Relaxed structures from a DFT study of the reaction C3H9OSi* + H* → C3H10OSi at a full inhibitor layer of (dimethylamino)trimethylsilane (bound by SiMe3(NMe2) + H* → SiC3H9* + C2H7N; 2.5 per nm²) on amorphous HfO2 with 6.7 OH per nm²

They can include metastable forms and reference structures, such as a clean host or a free molecule. Learned potentials proposed many of the starting structures, and made any amorphous part.

A slab (C6H28Hf28O62Si2), relaxed in r2SCAN+rVV10 with the first 49 atoms held:
126
Lattice="11.0452 0 0 -0.3012 10.8186 0 0 0 32.5" pbc="T T F"
H 3.936 6.808 6
O 4.147 7.473 6.655
H 0.503 1.544 7.021
H 2.618 3.776 7.005
O 1.034 0.885 7.479
O 1.971 3.436 7.627
H 6.892 8.544 7.691
O 1.544 9.102 7.869
O 9.528 8.735 8.066
Hf 3.057 7.979 8.209
H 4.377 10.627 8.22
O 2.018 6.307 8.3
O 4.565 9.685 8.312
O 6.901 8.257 8.61
Hf -0.088 9.996 8.559
O 10.165 4.413 8.75
Hf 2.333 1.742 8.914
O 4.261 1.958 8.916
Hf 1.026 4.792 8.981
H 6.879 6.044 8.958
O 9.872 0.572 9.287
O 6.962 5.309 9.578
O 7.571 2.533 9.751
Hf 8.725 8.243 9.782
O 1.72 0.124 9.932
Hf 5.617 9.168 10.042
O 1.548 3.061 10.13
Hf 8.717 4.309 10.109
O 3.958 7.954 10.117
Hf 5.618 2.347 10.356
O 9.403 6.454 10.389
O 10.53 9.066 10.431
O 5.564 0.263 10.567
Hf 8.797 1.012 10.78
O 7.66 9.826 10.836
O 0.983 5.385 10.872
O 5.046 4.194 10.951
O 6.887 7.56 10.973
O 9.74 2.813 11.216
Hf 6.206 5.764 11.69
O 1.466 8.172 11.661
Hf 0.733 10.249 11.7
Hf -0.152 6.857 11.828
Hf 0.517 3.438 11.92
O 7.726 4.499 11.956
O 4.279 2.079 12.061
O 6.846 1.814 12.203
Hf 3.387 7.977 12.179
O 5.192 9.052 12.168
O 9.952 0.15 12.27
O 0.972 1.469 12.342
O 4.177 6.118 12.33
O 10.306 5.045 12.607
O 2.795 10.178 12.566
Hf 5.159 0.31 12.653
Hf 7.391 8.705 12.744
Hf 4.031 3.995 12.803
O 9.414 8.089 12.81
O 2.081 3.83 13.114
O 6.754 6.893 13.469
O 6.699 10.458 13.49
Hf 7.502 3.132 13.595
O 5.811 4.295 13.599
O 0.465 9.904 13.744
O 0.416 6.891 13.927
Hf 10.79 1.047 13.989
O -0.084 3.156 14.235
O 8.873 1.723 14.261
O 3.042 8.1 14.255
O 4.464 0.125 14.55
Hf 10.238 5.183 14.59
O 8.306 4.699 14.8
Hf 10.178 8.595 14.761
Hf 2.29 10.094 14.765
H 5.885 4.865 14.867
O 3.193 5.144 14.867
O 7.945 8.777 14.854
O 6.546 1.872 15.004
Hf 7.912 0.159 15.137
O 1.568 1.226 15.078
O 3.916 2.862 15.089
Hf 1.819 3.309 15.104
Hf 7.417 6.71 15.369
Hf 1.982 6.797 15.399
O 9.631 10.525 15.408
O 9.462 6.852 15.638
O 0.793 5.085 15.788
O 5.927 5.294 15.829
O 1.033 8.591 15.883
Hf 4.963 1.399 16.13
Hf 4.231 4.466 16.526
O 3.145 10.733 16.716
O 6.706 0.07 16.865
O 6.427 7.579 16.881
H 6.49 8.534 16.976
O 2.363 3.538 17.148
O 3.318 6.378 17.12
H 3.981 7.05 17.343
O 5.049 2.886 17.44
H 2.549 10.784 17.469
H 9.145 1.787 17.624
H 7.682 2.71 18.028
H 10.375 3.97 18.023
H 8.988 9.615 18.049
H 0.893 1.097 18.075
C 8.317 1.876 18.339
Si 7.341 0.288 18.41
H 0.234 5.397 18.518
Si 1.671 3.389 18.646
C 0.072 4.339 18.734
C 8.192 9.694 18.797
C 1.359 1.569 18.947
H 7.684 8.73 18.852
H 2.299 1.052 19.166
H 8.764 2.124 19.305
H 5.285 1.23 19.394
H 5.002 10.276 19.524
C 5.914 0.361 19.599
H 10.682 4.258 19.735
H 3.048 5.129 19.744
H 0.698 1.409 19.802
H 3.843 3.546 19.826
H 8.679 9.875 19.76
C 2.881 4.059 19.897
H 6.267 0.439 20.631
H 2.504 3.932 20.916
